Relaxed point defects in Y2NiGaGe5 (Amm2)

Each is one defect in a periodic cell, named by the atoms that it adds and removes. Nearby atoms may have rearranged, and its site needn't be the most stable one. Unless it was free, the lattice is the bulk crystal's, which may come from another functional.

One Y vacancy (Ga9Ge45Ni9Y17), relaxed in r2SCAN:
80
Lattice="0 11.8378 0 -12.1519 0 0 0 -5.9189 10.8133" pbc="T T T"
Y 0 0 0.044
Y 0 3.939 0.037
Y 0 7.899 0.037
Y -8.089 0 0.051
Y -4.063 0 0.051
Y -8.097 3.947 0.054
Y -4.054 3.947 0.054
Y -8.097 7.891 0.054
Y -4.054 7.891 0.054
Ni -10.133 1.973 1.266
Ni -6.076 1.978 1.276
Ni -2.019 1.973 1.266
Ni -10.137 5.919 1.261
Ni -6.076 5.919 1.283
Ni -2.014 5.919 1.261
Ni -10.133 9.865 1.266
Ni -6.076 9.86 1.276
Ni -2.019 9.865 1.266
Ge -10.109 0 2.48
Ge -6.076 0 2.483
Ge -2.043 0 2.48
Ge -10.131 3.94 2.488
Ge -6.076 3.945 2.49
Ge -2.021 3.94 2.488
Ge -10.131 7.898 2.488
Ge -6.076 7.893 2.49
Ge -2.021 7.898 2.488
Ga -8.107 1.967 2.564
Ga -4.045 1.967 2.564
Ga 0 1.974 2.578
Ga -8.106 5.919 2.561
Ga -4.045 5.919 2.561
Ga 0 5.919 2.556
Ga -8.107 9.871 2.564
Ga -4.045 9.871 2.564
Ga 0 9.864 2.578
Ge -8.098 -1.969 5.022
Ge -4.054 -1.969 5.022
Ge -10.198 0 4.977
Ge -6.076 0 4.992
Ge -1.954 0 4.977
Ge -8.098 1.969 5.022
Ge -4.054 1.969 5.022
Ge -6.076 3.937 4.997
Ge -10.113 3.979 4.988
Ge -2.039 3.979 4.988
Ge -8.111 5.919 5.022
Ge -4.041 5.919 5.022
Ge 0 5.919 5.011
Ge -10.113 7.859 4.988
Ge -6.076 7.901 4.997
Ge -2.039 7.859 4.988
Ge 0 -1.886 5.058
Ge 0 1.886 5.058
Y -8.121 -3.925 7.3
Y -4.031 -3.925 7.3
Y 0 -3.943 7.279
Y -8.124 0 7.301
Y -4.028 0 7.301
Y -8.121 3.925 7.3
Y -4.031 3.925 7.3
Y 0 3.943 7.279
Ge -6.076 -1.968 8.246
Ge -6.076 1.968 8.246
Ge -10.224 -1.945 8.251
Ge -1.928 -1.945 8.251
Ge -10.224 1.945 8.251
Ge -1.928 1.945 8.251
Ge -10.133 5.919 8.259
Ge -6.076 5.919 8.251
Ge -2.018 5.919 8.259
Ge -10.1 -3.929 9.798
Ge -6.076 -3.946 9.806
Ge -2.052 -3.929 9.798
Ge -10.098 0 9.789
Ge -6.076 0 9.812
Ge -2.054 0 9.789
Ge -10.1 3.929 9.798
Ge -6.076 3.946 9.806
Ge -2.052 3.929 9.798

One Ni vacancy (Ga9Ge45Ni8Y18), relaxed in r2SCAN:
80
Lattice="0 11.8378 0 -12.1519 0 0 0 -5.9189 10.8133" pbc="T T T"
Y -8.099 0 0.042
Y -0.002 0 0.042
Y -4.051 3.946 0.049
Y -4.051 7.891 0.049
Y -4.051 0 0.053
Y -8.093 3.933 0.051
Y -0.008 3.933 0.051
Y -8.093 7.905 0.051
Y -0.008 7.905 0.051
Ni -10.127 2.032 1.279
Ni -6.095 1.987 1.279
Ni -2.006 1.987 1.279
Ni -6.148 5.919 1.29
Ni -1.953 5.919 1.29
Ni -10.127 9.806 1.279
Ni -6.095 9.851 1.279
Ni -2.006 9.851 1.279
Ge -10.127 4.076 2.447
Ge -10.127 7.762 2.447
Ge -10.127 0 2.456
Ge -6.05 0 2.478
Ge -2.051 0 2.478
Ge -6.037 3.952 2.493
Ge -2.065 3.952 2.493
Ga -12.016 5.919 2.523
Ga -8.237 5.919 2.523
Ga -4.051 5.919 2.538
Ge -6.037 7.886 2.493
Ge -2.065 7.886 2.493
Ga -12.14 1.944 2.567
Ga -8.113 1.944 2.567
Ga -4.051 1.971 2.554
Ga -12.14 9.894 2.567
Ga -8.113 9.894 2.567
Ga -4.051 9.867 2.554
Ge -8.096 -1.979 5.018
Ge -4.051 -1.969 5.014
Ge -0.005 -1.979 5.018
Ge -10.127 0 4.972
Ge -6.074 0 4.984
Ge -2.027 0 4.984
Ge -8.096 1.979 5.018
Ge -4.051 1.969 5.014
Ge -0.005 1.979 5.018
Ge -10.127 3.898 4.967
Ge -6.088 3.959 4.991
Ge -2.014 3.959 4.991
Ge -8.057 5.919 5.003
Ge -4.051 5.919 5.006
Ge -0.045 5.919 5.003
Ge -10.127 7.94 4.967
Ge -6.088 7.878 4.991
Ge -2.014 7.878 4.991
Y -12.144 -3.942 7.293
Y -8.109 -3.942 7.293
Y -4.051 -3.941 7.289
Y -12.145 0 7.295
Y -8.108 0 7.295
Y -4.051 0 7.292
Y -12.144 3.942 7.293
Y -8.109 3.942 7.293
Y -4.051 3.941 7.289
Ge -10.127 5.919 8.244
Ge -6.075 5.919 8.244
Ge -2.026 5.919 8.244
Ge -10.127 -1.955 8.278
Ge -6.081 -1.969 8.259
Ge -2.021 -1.969 8.259
Ge -10.127 1.955 8.278
Ge -6.081 1.969 8.259
Ge -2.021 1.969 8.259
Ge -10.127 -3.946 9.807
Ge -6.072 -3.948 9.805
Ge -2.029 -3.948 9.805
Ge -6.056 0 9.819
Ge -2.045 0 9.819
Ge -10.127 3.946 9.807
Ge -6.072 3.948 9.805
Ge -2.029 3.948 9.805
Ge -10.127 0 9.896

One Ga vacancy (Ga8Ge45Ni9Y18), relaxed in r2SCAN:
80
Lattice="0 11.8378 0 -12.1519 0 0 0 -5.9189 10.8133" pbc="T T T"
Y -8.108 0 0.051
Y -4.044 0 0.051
Y 0 0 0.067
Y -8.106 3.943 0.079
Y -4.046 3.943 0.079
Y 0 3.952 0.091
Y -8.106 7.896 0.079
Y -4.046 7.896 0.079
Y 0 7.886 0.091
Ni -10.123 1.979 1.288
Ni -6.076 1.985 1.283
Ni -2.029 1.979 1.288
Ni -10.177 5.919 1.346
Ni -6.076 5.919 1.304
Ni -1.975 5.919 1.346
Ni -10.123 9.86 1.288
Ni -6.076 9.853 1.283
Ni -2.029 9.86 1.288
Ge -10.139 0 2.502
Ge -6.076 0 2.477
Ge -2.013 0 2.502
Ge -10.138 3.931 2.528
Ge -6.076 3.95 2.511
Ge -2.014 3.931 2.528
Ge -10.138 7.907 2.528
Ge -6.076 7.889 2.511
Ge -2.014 7.907 2.528
Ga -8.09 1.94 2.572
Ga -4.062 1.94 2.572
Ga 0 1.946 2.572
Ga -8.107 5.919 2.589
Ga -4.045 5.919 2.589
Ga -8.09 9.898 2.572
Ga -4.062 9.898 2.572
Ga 0 9.893 2.572
Ge 0 5.919 2.752
Ge -8.122 -1.981 5.033
Ge -4.03 -1.981 5.033
Ge 0 -1.998 5.031
Ge -10.099 0 5.012
Ge -6.076 0 4.999
Ge -2.053 0 5.012
Ge -8.122 1.982 5.033
Ge -4.03 1.982 5.033
Ge 0 1.999 5.031
Ge -10.021 3.778 5.012
Ge -2.131 3.778 5.012
Ge -6.076 3.91 5.016
Ge -8.121 5.919 5.049
Ge -4.031 5.919 5.049
Ge -6.076 7.928 5.016
Ge -10.021 8.061 5.012
Ge -2.131 8.061 5.012
Y -8.104 -3.953 7.322
Y -4.048 -3.953 7.322
Y 0 -3.882 7.321
Y -8.09 0 7.321
Y -4.061 0 7.321
Y 0 0 7.301
Y 0 3.883 7.321
Y -8.104 3.953 7.322
Y -4.048 3.953 7.322
Ge -10.166 5.919 8.228
Ge -1.986 5.919 8.228
Ge -10.124 -1.96 8.283
Ge -6.076 -1.969 8.274
Ge -2.027 -1.96 8.283
Ge -10.124 1.96 8.283
Ge -6.076 1.969 8.274
Ge -2.027 1.96 8.283
Ge -6.076 5.919 8.269
Ge -10.137 -3.948 9.816
Ge -6.076 -3.943 9.825
Ge -2.015 -3.948 9.816
Ge -6.076 0 9.842
Ge -10.137 3.948 9.816
Ge -6.076 3.944 9.825
Ge -2.015 3.948 9.816
Ge -10.127 0 9.862
Ge -2.025 0 9.862

One Ge vacancy (Ga9Ge44Ni9Y18), relaxed in r2SCAN:
80
Lattice="0 11.8378 0 -12.1519 0 0 0 -5.9189 10.8133" pbc="T T T"
Y -12.14 0 0.009
Y -8.114 0 0.009
Y -4.051 0 0.018
Y -12.122 3.922 0.019
Y -8.131 3.922 0.019
Y -4.051 3.955 0.03
Y -12.122 7.916 0.019
Y -8.131 7.916 0.019
Y -4.051 7.883 0.03
Ni -10.127 1.963 1.183
Ni -10.127 9.874 1.183
Ni -6.085 1.97 1.251
Ni -2.016 1.97 1.251
Ni -10.127 5.919 1.285
Ni -6.086 5.919 1.267
Ni -2.015 5.919 1.267
Ni -6.085 9.868 1.251
Ni -2.016 9.868 1.251
Ge -10.127 0 2.441
Ge -6.067 0 2.466
Ge -2.034 0 2.466
Ga -12.141 1.964 2.523
Ga -8.112 1.964 2.523
Ga -4.051 1.978 2.535
Ge -10.127 3.923 2.464
Ge -6.08 3.942 2.468
Ge -2.022 3.942 2.468
Ga -4.051 5.919 2.541
Ge -10.127 7.915 2.464
Ge -6.08 7.896 2.468
Ge -2.022 7.896 2.468
Ga -12.141 9.874 2.523
Ga -8.112 9.874 2.523
Ga -4.051 9.859 2.535
Ga -12.15 5.919 2.564
Ga -8.104 5.919 2.564
Ge -10.127 0 4.944
Ge -8.102 -1.963 4.985
Ge -4.051 -1.974 4.998
Ge 0 -1.963 4.985
Ge -6.059 0 4.969
Ge -2.042 0 4.969
Ge -8.102 1.963 4.985
Ge -4.051 1.974 4.998
Ge 0 1.963 4.985
Ge -10.127 3.899 4.977
Ge -6.085 3.942 4.978
Ge -2.017 3.942 4.978
Ge -12.147 5.919 5.04
Ge -8.106 5.919 5.04
Ge -4.051 5.919 4.997
Ge -10.127 7.939 4.977
Ge -6.085 7.896 4.978
Ge -2.017 7.896 4.978
Y -4.051 -3.956 7.279
Y -12.131 -3.896 7.274
Y -8.122 -3.896 7.274
Y -12.146 0 7.266
Y -8.107 0 7.266
Y -4.051 0 7.276
Y -12.131 3.896 7.274
Y -8.122 3.896 7.274
Y -4.051 3.956 7.279
Ge -6.08 -1.973 8.239
Ge -2.021 -1.973 8.239
Ge -6.08 1.973 8.239
Ge -2.021 1.973 8.239
Ge -6.132 5.919 8.21
Ge -1.969 5.919 8.21
Ge -10.127 -1.938 8.288
Ge -10.127 1.938 8.288
Ge -10.127 -4.016 9.647
Ge -10.127 4.016 9.647
Ge -6.051 -3.948 9.787
Ge -2.051 -3.948 9.787
Ge -10.127 0 9.824
Ge -6.094 0 9.799
Ge -2.007 0 9.799
Ge -6.051 3.948 9.787
Ge -2.051 3.948 9.787
